Relaxed surfaces of KTa3S6 (P-62m)

Miller indices refer to the conventional cell with roughly a = 5.8 Å, c = 8.2 Å. A slab's termination, or an adsorbate's site, needn't be the most stable one. Unless it was free, the lattice is the bulk crystal's, which may come from another functional.

A (0001) slab (4 K, 24 S and 12 Ta atoms), relaxed in r2SCAN:
40
Lattice="5.8034 0 0 0 10.0518 0 0 0 31.9923" pbc="T T F"
K 5.767 0 8.082
S 1.955 0 10.333
S 1.942 3.35 10.329
S 1.942 6.702 10.329
S 4.825 1.689 10.363
S 4.835 5.026 10.354
S 4.825 8.363 10.363
Ta 0.025 0 11.897
Ta 2.873 1.685 11.893
Ta 0.033 3.363 11.886
Ta 2.883 5.026 11.876
Ta 0.033 6.689 11.886
Ta 2.873 8.366 11.893
S 1.949 0 13.439
S 4.83 1.685 13.416
S 1.939 3.35 13.445
S 4.836 5.026 13.424
S 1.939 6.702 13.445
S 4.83 8.367 13.416
K 0 0 15.985
K 2.902 5.026 16.008
S 4.841 1.676 18.547
S 4.841 8.376 18.547
S 1.934 0 18.568
S 1.928 3.341 18.576
S 4.851 5.026 18.553
S 1.928 6.71 18.576
Ta 5.785 0 20.116
Ta 2.935 1.663 20.106
Ta 5.774 3.34 20.1
Ta 2.927 5.026 20.096
Ta 5.774 6.711 20.1
Ta 2.935 8.389 20.106
S 1.934 0 21.638
S 1.923 3.337 21.629
S 1.923 6.715 21.629
S 4.844 1.676 21.663
S 4.857 5.026 21.66
S 4.844 8.376 21.663
K 2.865 5.026 23.911

A (0001) slab (2 K, 12 S and 6 Ta atoms, net moment 0.4 μB), relaxed in r2SCAN with the first 7 atoms held:
20
Lattice="5.8034 0 0 -2.9017 5.0259 0 0 0 29.4281" pbc="T T F"
K 0 0 13.432
S 1.941 0 15.996
S -0.97 1.681 15.996
S 1.931 3.345 15.996
Ta 0 0 17.54
Ta 2.902 1.675 17.54
Ta 0 3.351 17.54
S 1.934 0 7.781
S -0.967 1.675 7.781
S 1.935 3.351 7.781
Ta 0 0 9.31
Ta 2.902 1.675 9.309
Ta 0 3.351 9.309
S 1.941 0 10.868
S -0.971 1.681 10.868
S 1.931 3.345 10.868
S 1.953 0 19.091
S -0.976 1.691 19.091
S 1.925 3.335 19.091
K 0 0 21.329
